Relaxed structures: P3121 Te(10-10) on Fd-3m Si(100)

6 cells of Te(10-10) on 10 of Si(100), with [1-210] along [01-3]; the film is strained by −3.8% and −3.9% in the plane and +5.8% along its normal. The learned potential PET-MAD placed the film on the substrate, for up to three pairs of terminations. DFT then relaxed up to 6 Å on each side of the interface, with the rest of the substrate held and the rest of the film rigid, and the same atoms of each slab alone.

The strained slab of P3121 Te(10-10) alone (Te108), relaxed in r2SCAN+rVV10:
108
Lattice="3.8403 7.6806 0 -15.3612 7.6806 0 0 0 36" pbc="T T F"
Te 1.453 3.345 6.616
Te -3.667 5.905 6.615
Te 3.373 7.185 6.616
Te -8.788 8.465 6.616
Te -1.746 9.745 6.615
Te -6.868 12.306 6.616
Te -1.097 2.648 7.63
Te -6.216 5.208 7.631
Te 0.823 6.489 7.63
Te -11.338 7.769 7.63
Te -4.296 9.048 7.631
Te -9.418 11.609 7.63
Te -2.018 5.12 8.706
Te -7.138 7.68 8.706
Te -0.098 8.96 8.706
Te -12.259 10.24 8.706
Te -5.218 11.52 8.706
Te -10.339 14.081 8.706
Te 0.267 1.61 10.791
Te -4.853 4.17 10.792
Te 2.188 5.45 10.791
Te -9.973 6.731 10.791
Te -2.933 8.011 10.792
Te -8.053 10.571 10.791
Te -0.377 4.759 11.86
Te -5.497 7.319 11.86
Te 1.543 8.6 11.86
Te -10.618 9.88 11.86
Te -3.577 11.16 11.86
Te -8.698 13.72 11.86
Te -3.195 3.39 12.921
Te -8.316 5.95 12.921
Te -1.275 7.23 12.921
Te -13.436 8.51 12.921
Te -6.395 9.79 12.921
Te -11.516 12.351 12.921
Te 1.186 3.599 14.886
Te -3.934 6.16 14.886
Te 3.106 7.44 14.886
Te -9.055 8.72 14.886
Te -2.014 10 14.886
Te -7.135 12.56 14.886
Te -1.337 2.839 15.953
Te -6.457 5.399 15.953
Te 0.583 6.679 15.953
Te -11.578 7.96 15.953
Te -4.537 9.24 15.953
Te -9.658 11.8 15.953
Te -2.235 5.31 17.014
Te -7.355 7.87 17.014
Te -0.315 9.15 17.014
Te -12.476 10.431 17.014
Te -5.435 11.711 17.014
Te -10.556 14.271 17.014
Te 0.226 1.679 18.98
Te -4.894 4.239 18.98
Te 2.146 5.52 18.98
Te -10.015 6.8 18.98
Te -2.974 8.08 18.98
Te -8.095 10.64 18.98
Te -0.377 4.759 20.047
Te -5.497 7.319 20.047
Te 1.543 8.6 20.047
Te -10.618 9.88 20.047
Te -3.577 11.16 20.047
Te -8.698 13.72 20.047
Te -3.195 3.39 21.108
Te -8.316 5.95 21.108
Te -1.275 7.23 21.108
Te -13.436 8.51 21.108
Te -6.395 9.79 21.108
Te -11.516 12.351 21.108
Te 1.186 3.599 23.073
Te -3.934 6.16 23.073
Te 3.106 7.44 23.073
Te -9.055 8.72 23.073
Te -2.014 10 23.073
Te -7.135 12.56 23.073
Te -1.337 2.839 24.14
Te -6.457 5.399 24.14
Te 0.583 6.679 24.14
Te -11.578 7.96 24.14
Te -4.537 9.24 24.14
Te -9.658 11.8 24.14
Te -2.306 5.309 25.207
Te -7.426 7.869 25.207
Te -0.386 9.149 25.207
Te -12.546 10.429 25.207
Te -5.506 11.709 25.207
Te -10.626 14.269 25.207
Te -0.079 1.758 27.309
Te -5.199 4.319 27.309
Te 1.841 5.599 27.309
Te -10.32 6.879 27.309
Te -3.279 8.159 27.309
Te -8.4 10.719 27.309
Te -0.692 4.857 28.452
Te -5.812 7.418 28.452
Te 1.228 8.698 28.452
Te -10.932 9.978 28.452
Te -3.892 11.258 28.452
Te -9.012 13.818 28.452
Te -3.585 3.475 29.439
Te -8.706 6.035 29.439
Te -1.665 7.315 29.439
Te -13.826 8.595 29.439
Te -6.786 9.875 29.439
Te -11.906 12.435 29.439
